Relaxed surfaces of La5Ga2PtNi2Si3BrF (P-3m1)

Miller indices refer to the conventional cell with roughly a = 4.2 Å, c = 44.7 Å. A slab's termination, or an adsorbate's site, needn't be the most stable one. Unless it was free, the lattice is the bulk crystal's, which may come from another functional.

A (0001) slab (2 Br, 2 F, 4 Ga, 10 La, 4 Ni, 2 Pt and 6 Si atoms), relaxed in r2SCAN+rVV10:
30
Lattice="4.1648 0 0 -2.0824 3.6068 0 0 0 57.3606" pbc="T T F"
Br 0 2.405 7.848
La 2.082 1.202 9.767
Ga 0 0 11.819
Ga 0 2.405 12.041
La 2.082 1.202 14.345
Si 0 0 16.33
Ni 0 2.405 16.351
La 2.082 1.202 18.454
Ni 0 0 20.539
Si 0 2.405 20.538
La 2.082 1.202 22.599
Pt 0 2.405 24.725
Si 0 0 24.912
La 2.082 1.202 26.872
F 0 2.405 27.984
F 2.082 1.202 29.377
La 0 2.405 30.489
Si 0 0 32.449
Pt 2.082 1.202 32.635
La 0 2.405 34.762
Ni 0 0 36.822
Si 2.082 1.202 36.823
La 0 2.405 38.907
Si 0 0 41.03
Ni 2.082 1.202 41.01
La 0 2.405 43.015
Ga 2.082 1.202 45.319
Ga 0 0 45.542
La 0 2.405 47.594
Br 2.082 1.202 49.512

A (11-22) slab (10 Br, 10 F, 20 Ga, 50 La, 20 Ni, 10 Pt and 30 Si atoms), relaxed in r2SCAN+rVV10:
150
Lattice="7.2137 0 0 0 44.9832 0 0 0 25.8326" pbc="T T F"
La 6.433 13.922 8.127
La 4.78 34.525 8.101
Si 2.431 36.453 8.16
Si 7.089 40.826 8.204
Ga 3.787 15.561 8.266
Ga 1.366 16.12 8.281
La 4.736 38.655 8.302
Si 3.684 12.918 8.353
Br 1.236 19.806 8.394
La 6.042 18.006 8.483
Ni 0.15 36.367 8.452
Ni 1.521 12.333 8.568
Br 6.135 23.934 8.588
La 1.072 26.021 8.642
Pt 2.264 40.63 8.566
La 4.667 42.731 8.691
Ga 3.499 28.034 8.773
Ga 5.951 28.022 8.811
Si 0.114 3.388 8.869
F 2.473 43.956 8.872
F 4.743 0.193 8.978
La 2.551 1.43 9.005
La 1.07 30.301 9.217
Pt 4.943 3.533 9.251
La 2.446 5.533 9.347
Si 3.482 32.275 9.596
Si 4.769 7.67 9.726
La 2.612 10.072 9.761
Ni 7.027 7.686 9.886
Ni 5.775 32.339 9.896
La 1.15 34.34 10.056
Ni 3.611 36.388 10.146
Si 7.175 11.84 10.168
Ni 4.862 12.061 10.182
Si 5.936 36.412 10.215
La 1.179 38.46 10.291
Pt 6.028 40.503 10.405
Ga 0.118 16.236 10.534
Ga 4.834 16.167 10.527
Br 5.027 20.077 10.538
Br 2.21 23.775 10.501
Si 3.614 40.677 10.554
La 1.188 42.621 10.596
La 2.496 18.266 10.671
La 4.74 25.505 10.74
F 6.022 43.659 10.723
F 1.191 0.161 10.85
La 2.306 13.863 10.811
La 6.023 1.201 10.91
Ga 7.129 27.609 10.989
Ga 2.37 27.731 10.973
Pt 1.19 3.318 11.081
Si 3.605 3.126 11.196
La 6.067 5.36 11.337
La 4.729 30.011 11.264
Ni 3.578 7.444 11.595
Si 1.281 7.486 11.579
Si 7.204 31.863 11.644
Ni 2.312 31.965 11.582
La 6.08 9.55 11.859
La 4.768 34.088 12.005
Ni 1.25 11.576 12.173
Si 3.73 11.628 12.221
Si 2.401 36.216 12.216
Ni 7.162 36.197 12.224
La 6.016 13.723 12.418
La 4.797 38.273 12.413
Pt 2.383 40.341 12.579
Si 7.169 40.518 12.595
Ga 1.244 16.077 12.733
Ga 3.705 16.148 12.724
La 6.095 18.178 12.823
La 4.807 42.438 12.764
Br 5.794 23.437 12.857
F 2.348 43.536 12.859
Br 1.42 20.004 12.975
La 1.119 25.263 13.009
F 4.866 44.888 12.973
La 2.407 1.003 13.069
Ga 3.508 27.293 13.109
Ga 5.97 27.364 13.099
Si 0.045 2.923 13.238
Pt 4.831 3.099 13.254
La 2.416 5.168 13.419
La 1.198 29.717 13.415
Ni 0.052 7.243 13.608
Si 4.813 7.225 13.617
Si 3.484 31.813 13.611
Ni 5.964 31.865 13.66
La 2.446 9.353 13.827
La 1.134 33.891 13.973
Si 0.009 11.578 14.189
Ni 3.636 35.997 14.238
Ni 4.902 11.476 14.251
Si 5.933 35.955 14.254
La 1.147 38.081 14.496
La 2.485 13.43 14.569
Si 3.609 40.314 14.636
Ga 0.085 15.832 14.844
Pt 6.024 40.123 14.752
Ga 4.843 15.71 14.859
La 1.191 42.24 14.923
La 4.908 29.578 15.022
F 6.023 43.279 14.983
La 2.474 17.936 15.093
F 1.192 44.765 15.11
La 6.026 0.82 15.236
La 4.718 25.175 15.161
Si 3.599 2.764 15.279
Br 5.003 19.666 15.331
Br 2.186 23.363 15.294
Ga 7.096 27.205 15.298
Ga 2.38 27.273 15.306
Pt 1.186 2.937 15.427
La 6.035 4.981 15.542
Si 1.278 7.029 15.618
Ni 3.602 7.052 15.687
Ni 2.352 31.38 15.65
Si 0.038 31.601 15.664
La 6.063 9.1 15.776
Ni 1.438 11.102 15.937
Ni 0.187 35.755 15.947
La 4.602 33.368 16.071
Si 2.445 35.771 16.107
Si 3.732 11.166 16.237
La 4.768 37.907 16.486
La 6.144 13.139 16.616
Pt 2.271 39.907 16.581
La 4.662 42.011 16.827
F 2.471 43.248 16.854
Ga 1.262 15.419 17.022
Si 7.1 40.053 16.964
F 4.74 44.468 16.96
La 2.546 0.71 17.141
Ga 3.714 15.406 17.059
La 6.142 17.42 17.191
Br 1.078 19.507 17.245
Pt 4.95 2.811 17.267
La 1.171 25.435 17.35
Ni 5.693 31.108 17.264
Ni 7.064 7.074 17.381
Br 5.978 23.635 17.438
La 2.478 4.786 17.531
Si 3.53 30.523 17.48
Si 0.124 2.615 17.629
Ga 5.848 27.321 17.551
Ga 3.427 27.879 17.566
Si 4.783 6.988 17.672
La 2.433 8.915 17.731
La 0.781 29.519 17.705

A (11-20) slab (10 Br, 10 F, 20 Ga, 50 La, 20 Ni, 10 Pt and 30 Si atoms), relaxed in r2SCAN+rVV10 with the first 30 atoms held:
150
Lattice="7.2137 0 0 0 44.79 0 0 0 23.9696" pbc="T T F"
F 4.809 0.696 11.985
La 2.405 1.809 11.985
Si 0 3.771 11.985
Pt 4.809 3.956 11.985
La 2.405 6.086 11.985
Ni 0 8.157 11.985
Si 4.809 8.153 11.985
La 2.405 10.254 11.985
Si 0 12.374 11.985
Ni 4.809 12.372 11.985
La 2.405 14.373 11.985
Ga 4.809 16.664 11.985
Ga 0 16.906 11.985
La 2.405 18.949 11.985
Br 4.809 20.86 11.985
Br 2.405 23.93 11.985
La 4.809 25.841 11.985
Ga 0 27.884 11.985
Ga 2.405 28.126 11.985
La 4.809 30.417 11.985
Si 0 32.416 11.985
Ni 2.405 32.418 11.985
La 4.809 34.536 11.985
Ni 0 36.633 11.985
Si 2.405 36.637 11.985
La 4.809 38.704 11.985
Pt 2.405 40.834 11.985
Si 0 41.019 11.985
La 4.809 42.981 11.985
F 2.405 44.094 11.985
Ga 0.092 15.845 7.534
Ga 7.122 28.945 7.534
Si 0.102 3.818 7.619
Ga 4.87 16.526 7.612
La 2.372 18.368 7.617
Br 4.641 20.344 7.563
Br 2.572 24.446 7.563
La 4.842 26.422 7.617
Ga 2.344 28.264 7.612
Si 7.112 40.972 7.619
La 2.743 14.23 7.686
La 4.47 30.56 7.686
La 2.535 1.865 7.935
La 2.442 6.012 7.89
Si 0.065 12.849 7.897
Si 7.149 31.941 7.897
La 4.771 38.778 7.89
La 4.679 42.925 7.935
F 4.729 0.621 8.027
Pt 4.928 3.995 7.986
Si 4.691 8.299 7.989
La 2.236 10.31 8.017
La 4.978 34.48 8.017
Si 2.523 36.491 7.989
Pt 2.286 40.795 7.986
F 2.484 44.169 8.027
Ni 6.975 8.232 8.224
Ni 5.035 12.289 8.184
Ni 2.179 32.501 8.184
Ni 0.239 36.558 8.224
Br 1.308 20.6 9.556
Br 5.905 24.19 9.556
La 6.01 1.811 9.829
Pt 1.165 3.974 9.822
Ga 1.13 16.661 9.791
Ga 3.627 16.749 9.831
La 5.988 18.852 9.806
La 1.226 25.938 9.806
Ga 3.587 28.041 9.831
Ga 6.084 28.129 9.791
Pt 6.049 40.816 9.822
La 1.204 42.979 9.829
F 1.18 0.753 9.872
La 6.019 6.066 9.863
Ni 3.56 8.129 9.948
La 6.019 10.328 9.926
Ni 1.215 12.381 9.883
Si 3.548 12.368 9.949
Si 3.665 32.422 9.949
Ni 5.999 32.409 9.883
La 1.195 34.462 9.926
Ni 3.654 36.661 9.948
La 1.195 38.724 9.863
F 6.033 44.037 9.872
Si 3.576 3.781 9.951
Si 1.227 8.144 9.96
Si 5.987 36.646 9.96
Si 3.638 41.009 9.951
La 5.921 14.377 10.091
La 1.293 30.413 10.091
La 5.921 14.377 13.879
La 1.293 30.413 13.879
Si 3.576 3.781 14.019
Si 1.227 8.144 14.009
Ni 3.56 8.129 14.022
La 6.019 10.328 14.043
Si 3.548 12.368 14.021
Si 3.665 32.422 14.021
La 1.195 34.462 14.043
Si 5.987 36.646 14.009
Ni 3.654 36.661 14.022
Si 3.638 41.009 14.019
F 1.18 0.753 14.098
La 6.01 1.811 14.141
Pt 1.165 3.974 14.147
La 6.019 6.066 14.106
Ni 1.215 12.381 14.087
Ga 3.627 16.749 14.139
Ga 3.587 28.041 14.139
Ni 5.999 32.409 14.087
La 1.195 38.724 14.106
Pt 6.049 40.816 14.147
La 1.204 42.979 14.141
F 6.033 44.037 14.098
Ga 1.13 16.661 14.178
La 5.988 18.852 14.163
La 1.226 25.938 14.163
Ga 6.084 28.129 14.178
Br 1.308 20.6 14.414
Br 5.905 24.19 14.414
Ni 6.975 8.232 15.746
Ni 0.239 36.558 15.746
Ni 5.035 12.289 15.785
Ni 2.179 32.501 15.785
F 4.729 0.621 15.942
F 2.484 44.169 15.942
La 2.535 1.865 16.035
Pt 4.928 3.995 15.983
Si 4.691 8.299 15.98
La 2.236 10.31 15.953
La 4.978 34.48 15.953
Si 2.523 36.491 15.98
Pt 2.286 40.795 15.983
La 4.679 42.925 16.035
La 2.442 6.012 16.079
Si 0.065 12.849 16.072
Si 7.149 31.941 16.072
La 4.771 38.778 16.079
La 2.743 14.23 16.284
La 4.47 30.56 16.284
Si 0.102 3.818 16.351
Ga 0.092 15.845 16.436
Ga 4.87 16.526 16.357
La 2.372 18.368 16.353
Br 4.641 20.344 16.407
Br 2.572 24.446 16.407
La 4.842 26.422 16.353
Ga 2.344 28.264 16.357
Ga 7.122 28.945 16.436
Si 7.112 40.972 16.351

A (10-15) slab (8 Br, 8 F, 16 Ga, 40 La, 16 Ni, 8 Pt and 24 Si atoms), relaxed in r2SCAN+rVV10:
120
Lattice="4.1648 0 0 2.0824 48.2843 0 0 0 29.1083" pbc="T T F"
Br 2.082 19.198 7.618
Ga 4.165 23.96 8.098
La 2.082 26.186 8.079
Pt 2.082 45.096 8.09
La 4.165 34.817 8.208
Ni 2.082 6.249 8.652
Ni 2.082 32.755 8.824
F 2.082 40.272 8.809
Si 4.165 45.044 9.047
Ga 2.082 23.161 9.129
La 4.165 20.626 9.195
La 4.165 38.953 9.433
Si 4.165 5.975 9.494
La 4.165 12.809 9.452
Si 4.165 32.184 9.529
La 2.082 42.702 9.61
Ga 2.082 10.71 9.719
Si 2.082 36.717 9.668
La 2.082 3.676 9.8
La 2.082 29.866 9.9
Si 4.165 27.405 9.964
Si 4.165 1.336 10.131
F 4.165 41.273 10.264
Br 4.165 17.918 10.809
Ni 2.082 0.772 10.873
Pt 4.165 36.147 10.853
Ga 4.165 10.274 11.014
Ni 2.082 27.108 10.985
La 2.082 46.696 10.962
Br 2.082 14.367 11.112
La 2.082 7.517 11.208
Ga 2.082 21.887 11.27
La 4.165 24.656 11.32
Pt 4.165 44.3 11.327
La 2.082 33.753 11.422
Ni 4.165 5.153 11.64
Ni 4.165 31.308 11.68
F 4.165 39.146 11.888
Ga 4.165 21.616 12.502
Si 2.082 43.713 12.489
Si 2.082 4.767 12.747
La 2.082 19.042 12.758
Si 2.082 30.895 12.795
La 2.082 37.62 12.763
La 2.082 11.727 12.903
La 4.165 2.339 13.007
La 4.165 28.539 13.048
La 4.165 41.466 12.952
Si 4.165 48.177 13.007
Si 2.082 26.107 13.105
Ga 4.165 9.175 13.193
Si 4.165 35.445 13.191
F 2.082 39.926 13.653
Ni 2.082 47.684 14.11
Ni 4.165 25.61 14.195
Br 2.082 16.386 14.346
Pt 2.082 34.801 14.319
La 4.165 45.349 14.382
Ga 2.082 8.977 14.454
La 2.082 23.252 14.525
La 4.165 6.173 14.584
Ga 4.165 20.447 14.654
La 4.165 32.359 14.727
Br 4.165 13.038 14.762
Pt 2.082 42.908 14.789
Ni 2.082 3.814 14.914
Ni 2.082 30.025 14.998
F 2.082 37.782 15.455
Ga 2.082 20.249 15.915
Si 4.165 42.264 15.918
Si 4.165 3.317 16.004
La 2.082 0.885 16.06
La 2.082 27.085 16.101
Si 4.165 29.532 16.102
La 4.165 17.697 16.205
La 4.165 36.242 16.156
La 2.082 40.088 16.346
Si 2.082 46.813 16.313
La 4.165 10.382 16.351
Si 4.165 24.658 16.361
Ga 2.082 7.809 16.606
Si 2.082 33.996 16.619
F 4.165 38.562 17.22
Ni 4.165 46.4 17.428
Ni 2.082 24.271 17.469
La 2.082 43.956 17.686
La 2.082 4.768 17.788
Ga 4.165 7.537 17.838
Pt 4.165 33.409 17.782
La 4.165 21.907 17.9
Br 4.165 15.057 17.997
Ni 4.165 2.317 18.123
Ga 2.082 19.15 18.095
La 2.082 31.012 18.147
Ni 4.165 28.652 18.236
Br 2.082 11.507 18.299
Pt 4.165 41.561 18.255
F 4.165 36.435 18.845
Si 2.082 28.089 18.977
Si 2.082 2.019 19.145
La 2.082 47.843 19.208
La 4.165 25.748 19.309
Ga 4.165 18.714 19.389
Si 2.082 40.991 19.44
La 2.082 35.007 19.499
Si 2.082 23.449 19.614
Si 4.165 45.525 19.579
La 2.082 16.615 19.656
La 4.165 38.755 19.676
La 2.082 8.798 19.913
Ga 4.165 6.263 19.979
Si 4.165 32.665 20.062
F 2.082 37.436 20.3
Ni 2.082 44.953 20.284
Ni 4.165 23.175 20.456
La 4.165 42.892 20.9
La 4.165 3.238 21.029
Ga 2.082 5.465 21.01
Pt 2.082 32.613 21.019
Br 4.165 10.226 21.49

A (01-11) slab (6 Br, 6 F, 12 Ga, 30 La, 12 Ni, 6 Pt and 18 Si atoms), relaxed in r2SCAN+rVV10 with the first 54 atoms held:
90
Lattice="4.1648 0 0 -2.0824 44.935 0 0 0 30.8085" pbc="T T F"
Ga 0 17.431 12.25
F 2.082 1.176 12.352
Ga 2.082 28.711 12.547
Si 0 12.913 12.613
La 0 43.615 12.553
Br 2.082 24.528 12.884
La 0 39.351 12.897
Ni 0 8.71 12.952
La 0 35.197 13.231
Si 0 4.338 13.304
La 2.082 19.563 13.284
La 0 31.091 13.562
La 2.082 15.002 13.651
La 0 26.53 13.929
Si 2.082 41.755 13.909
La 2.082 10.896 13.982
La 2.082 6.742 14.317
Br 0 21.565 14.329
Ni 2.082 37.383 14.261
Si 2.082 33.18 14.6
La 2.082 2.478 14.66
Ga 0 17.382 14.666
F 0 44.917 14.861
Ni 0 13.104 15.01
Ga 2.082 28.662 14.964
Pt 0 41.667 15.123
Si 0 8.898 15.349
Si 0 37.484 15.459
Pt 0 4.715 15.686
Ga 2.082 17.72 15.845
Ni 0 33.279 15.798
F 0 1.466 15.948
Ga 0 29 16.143
La 2.082 43.904 16.149
Si 2.082 13.203 16.209
Ni 2.082 8.999 16.547
Br 0 24.818 16.479
La 2.082 39.641 16.492
La 2.082 35.486 16.826
Si 2.082 4.627 16.899
La 0 19.852 16.879
La 0 15.292 17.247
La 2.082 31.38 17.157
La 2.082 26.82 17.524
Si 0 42.045 17.505
La 0 11.186 17.577
La 0 7.031 17.912
Br 2.082 21.855 17.924
Ni 0 37.673 17.857
Si 0 33.469 18.195
La 0 2.768 18.255
Ga 2.082 17.672 18.261
F 0 0.271 18.456
Ga 0 28.952 18.559
Si 0 8.803 8.53
Ni 0 11.021 8.549
Pt 0 3.676 8.715
Br 0 24.67 8.982
Ni 2.082 9.377 9.237
Si 2.082 11.764 9.167
Si 2.082 4.024 9.597
La 0 14.224 9.968
La 2.082 26.323 10.342
La 0 6.31 10.499
Ga 2.082 16.678 11.046
La 0 10.469 11.107
La 0 2.201 11.159
Ga 0 28.301 11.315
Ni 2.082 12.824 11.378
F 2.082 44.564 11.483
Si 2.082 8.33 11.703
Pt 2.082 4.417 11.976
Pt 2.082 41.966 18.832
Si 2.082 38.053 19.106
F 2.082 1.818 19.326
Ni 2.082 33.559 19.43
Ga 0 18.081 19.493
La 0 44.182 19.65
La 0 35.914 19.702
Ga 2.082 29.704 19.762
La 0 40.072 20.31
La 2.082 20.059 20.466
La 0 32.159 20.84
Si 2.082 42.359 21.212
Si 2.082 34.618 21.642
Ni 2.082 37.006 21.572
Br 0 21.712 21.827
Pt 0 42.706 22.094
Ni 0 35.361 22.26
Si 0 37.579 22.278

A (10-15) slab (8 Br, 8 F, 16 Ga, 40 La, 16 Ni, 8 Pt and 24 Si atoms), relaxed in r2SCAN+rVV10:
120
Lattice="4.1648 0 0 2.0824 48.2843 0 0 0 28.9921" pbc="T T F"
Br 2.082 24.492 7.539
La 2.082 31.453 7.832
Ga 4.165 29.253 7.964
Pt 4.165 2.714 8.391
La 2.082 5.139 8.38
Ni 2.082 37.625 8.42
Ni 2.082 11.655 8.651
F 2.082 45.878 8.83
Ga 2.082 28.464 8.996
La 4.165 25.941 9.1
Si 4.165 37.421 9.278
Si 2.082 2.33 9.389
La 4.165 18.161 9.396
La 4.165 44.48 9.442
Si 4.165 11.359 9.476
La 2.082 35.151 9.633
Ga 2.082 16.062 9.677
Si 4.165 32.647 9.704
Si 2.082 42.28 9.674
La 2.082 48.214 9.779
La 2.082 9.091 9.861
Si 4.165 6.636 10.008
F 4.165 46.782 10.348
Pt 4.165 41.616 10.603
Br 4.165 23.25 10.74
Ni 2.082 32.413 10.772
La 2.082 39.193 10.879
Ga 4.165 15.65 10.986
Br 2.082 19.732 11.038
Ni 2.082 6.193 11.056
La 2.082 12.896 11.199
Ga 2.082 27.246 11.163
La 4.165 29.997 11.181
La 4.165 3.813 11.427
Ni 4.165 36.671 11.426
Pt 2.082 1.371 11.584
Ni 4.165 10.556 11.64
F 4.165 44.599 11.952
Ga 4.165 26.962 12.389
Si 2.082 36.3 12.487
Si 4.165 0.793 12.709
La 2.082 24.403 12.678
La 2.082 43.073 12.656
Si 2.082 10.148 12.769
La 4.165 33.878 12.759
La 2.082 17.108 12.855
Si 4.165 40.825 12.896
La 4.165 7.725 13.018
Si 2.082 31.475 12.953
La 4.165 46.849 13.092
Si 2.082 5.305 13.248
Ga 4.165 14.549 13.168
F 2.082 45.347 13.677
Pt 2.082 40.155 13.97
Ni 4.165 31.005 14.052
Ni 4.165 4.845 14.325
Br 2.082 21.766 14.29
La 4.165 37.795 14.318
Ga 2.082 14.379 14.434
La 2.082 28.649 14.396
La 4.165 11.552 14.596
Ga 4.165 25.822 14.558
La 2.082 2.406 14.674
Br 4.165 18.436 14.702
Ni 2.082 35.356 14.667
Ni 2.082 9.197 14.94
Pt 4.165 0.046 15.022
F 2.082 43.139 15.315
Si 4.165 34.897 15.744
Ga 2.082 25.652 15.825
La 4.165 41.637 15.9
Si 4.165 8.726 16.039
La 2.082 32.476 15.974
La 4.165 23.093 16.137
Si 4.165 47.661 16.096
La 2.082 6.323 16.233
Si 4.165 30.053 16.223
La 4.165 15.798 16.314
Si 2.082 39.408 16.284
La 2.082 45.412 16.336
Si 4.165 3.901 16.505
Ga 2.082 13.24 16.603
F 4.165 43.887 17.04
Ni 2.082 29.645 17.353
Pt 4.165 38.831 17.408
Ni 2.082 3.53 17.566
La 2.082 36.388 17.565
La 2.082 10.205 17.811
Ga 4.165 12.955 17.829
La 4.165 27.305 17.793
Ni 4.165 34.008 17.936
Br 4.165 20.469 17.954
Ga 2.082 24.551 18.007
La 4.165 1.008 18.113
Ni 4.165 7.789 18.22
Br 2.082 16.952 18.253
Pt 4.165 46.869 18.389
F 4.165 41.704 18.644
Si 2.082 33.565 18.984
La 4.165 31.11 19.131
La 2.082 40.271 19.213
Si 2.082 7.554 19.289
Ga 4.165 24.139 19.315
Si 2.082 46.206 19.319
La 4.165 5.051 19.359
Si 2.082 28.842 19.516
La 2.082 22.04 19.597
Si 4.165 37.872 19.603
La 4.165 44.006 19.55
Si 2.082 2.78 19.714
La 2.082 14.261 19.892
Ga 4.165 11.738 19.996
F 2.082 42.608 20.163
Ni 4.165 28.546 20.341
Ni 4.165 2.577 20.573
La 4.165 35.062 20.612
Pt 2.082 37.488 20.601
Ga 2.082 10.948 21.028
La 4.165 8.749 21.16
Br 4.165 15.71 21.453

A (11-22) slab (10 Br, 10 F, 20 Ga, 50 La, 20 Ni, 10 Pt and 30 Si atoms), relaxed in r2SCAN+rVV10 with the first 56 atoms held:
150
Lattice="7.2137 0 0 0 44.9832 0 0 0 25.8784" pbc="T T F"
La 1.202 34.195 10.953
Ni 3.607 36.283 11.147
Si 6.011 36.287 11.148
La 2.405 13.926 11.16
La 1.202 38.345 11.339
Ga 4.809 16.207 11.372
Ga 0 16.448 11.394
Pt 6.011 40.466 11.536
La 2.405 18.482 11.583
Si 3.607 40.65 11.553
La 1.202 42.604 11.735
Br 4.809 20.385 11.76
F 6.011 43.712 11.838
F 1.202 0.115 11.967
Br 2.405 23.441 12.045
La 6.011 1.222 12.07
La 4.809 25.345 12.222
Si 3.607 3.176 12.252
Pt 1.202 3.361 12.269
Ga 0 27.378 12.411
Ga 2.405 27.62 12.433
La 6.011 5.481 12.466
La 4.809 29.901 12.645
Si 1.202 7.539 12.657
Ni 3.607 7.543 12.658
Si 0 31.891 12.83
Ni 2.405 31.893 12.831
La 6.011 9.631 12.852
Ni 1.202 11.74 13.048
Si 3.607 11.742 13.048
La 4.809 34.002 13.027
La 6.011 13.733 13.233
Ni 0 36.09 13.221
Si 2.405 36.094 13.221
Ga 1.202 16.014 13.445
La 4.809 38.152 13.412
Ga 3.607 16.255 13.468
Pt 2.405 40.273 13.61
Si 0 40.457 13.627
La 6.011 18.289 13.657
Br 1.202 20.192 13.834
La 4.809 42.411 13.809
F 2.405 43.519 13.912
F 4.809 44.905 14.04
La 2.405 1.03 14.143
Br 6.011 23.248 14.118
Si 0 2.983 14.325
Pt 4.809 3.168 14.342
La 1.202 25.152 14.295
La 2.405 5.289 14.539
Ga 3.607 27.186 14.484
Ga 6.011 27.427 14.507
Si 4.809 7.346 14.731
Ni 0 7.351 14.731
La 1.202 29.708 14.719
La 2.405 9.439 14.925
Br 2.56 24.473 7.617
Si 3.646 3.621 7.886
La 4.846 26.414 7.914
La 6.169 1.826 8.063
Ga 2.309 28.214 8.092
Ga 7.111 28.967 8.101
Pt 1.288 3.65 8.3
La 6.018 5.855 8.365
La 4.419 30.484 8.385
Si 1.136 7.968 8.663
Si 7.156 31.741 8.73
Ni 3.418 7.942 8.908
La 5.996 10.016 8.881
Si 3.695 12.159 9.023
La 6.075 14.158 9.066
Ni 2.171 32.332 9.062
La 4.983 34.318 9.056
F 0.389 0.318 9.157
Ga 1.179 16.426 9.163
Ga 3.628 16.408 9.171
Si 2.521 36.335 9.162
Ni 1.404 12.024 9.266
La 4.756 38.596 9.332
Si 7.108 40.717 9.338
La 6.039 18.467 9.446
Ni 0.252 36.397 9.41
F 4.89 0.256 9.559
Br 5.892 23.98 9.572
Pt 2.283 40.59 9.607
Br 0.992 20.458 9.76
La 4.755 42.695 9.752
La 2.396 1.367 10.003
Pt 4.757 3.496 10.07
La 1.225 25.647 10.053
Si 7.16 3.655 10.269
Ga 3.577 27.758 10.276
Ga 6.088 27.849 10.256
F 2.755 43.912 10.275
La 2.44 5.672 10.359
Si 4.852 7.719 10.646
Ni 7.182 7.731 10.612
Ni 5.992 32.079 10.735
La 2.405 9.847 10.838
La 1.306 30.078 10.825
Si 3.656 32.126 10.816
Ni 4.849 11.923 10.987
Si 7.171 11.979 11.023
Si 3.65 31.654 14.855
Ni 5.971 31.711 14.891
La 1.202 33.787 15.04
Si 7.164 11.507 15.063
Ni 4.829 11.555 15.144
La 2.3 13.555 15.054
Si 5.968 35.914 15.232
Ni 3.639 35.903 15.267
La 1.166 37.962 15.52
Ga 4.732 15.784 15.622
Ga 0.03 15.876 15.602
Si 3.66 39.978 15.609
F 0.851 44.705 15.604
La 2.382 17.987 15.826
Pt 6.064 40.137 15.809
La 1.211 42.266 15.875
La 6.066 0.939 16.126
Br 2.615 23.175 16.118
Pt 1.324 3.043 16.272
Br 4.928 19.654 16.306
F 5.931 43.378 16.32
La 4.782 25.167 16.433
Si 3.712 2.917 16.54
La 6.064 5.037 16.546
Ni 3.355 7.237 16.469
Ni 2.203 31.61 16.612
Si 1.086 7.299 16.716
Ga 2.428 27.207 16.716
Ga 7.192 27.226 16.707
F 3.218 43.316 16.722
La 5.837 9.315 16.823
Ni 1.436 11.302 16.816
La 4.746 29.475 16.812
Si 7.125 31.475 16.856
La 4.824 33.617 16.997
Ni 0.188 35.691 16.971
Si 3.665 11.892 17.148
Si 2.471 35.665 17.215
La 6.402 13.15 17.493
La 4.803 37.779 17.513
Pt 2.319 39.984 17.579
Ga 3.71 14.667 17.778
Ga 1.298 15.42 17.786
La 4.651 41.808 17.815
La 5.974 17.22 17.964
Si 7.175 40.013 17.993
Br 1.047 19.161 18.261
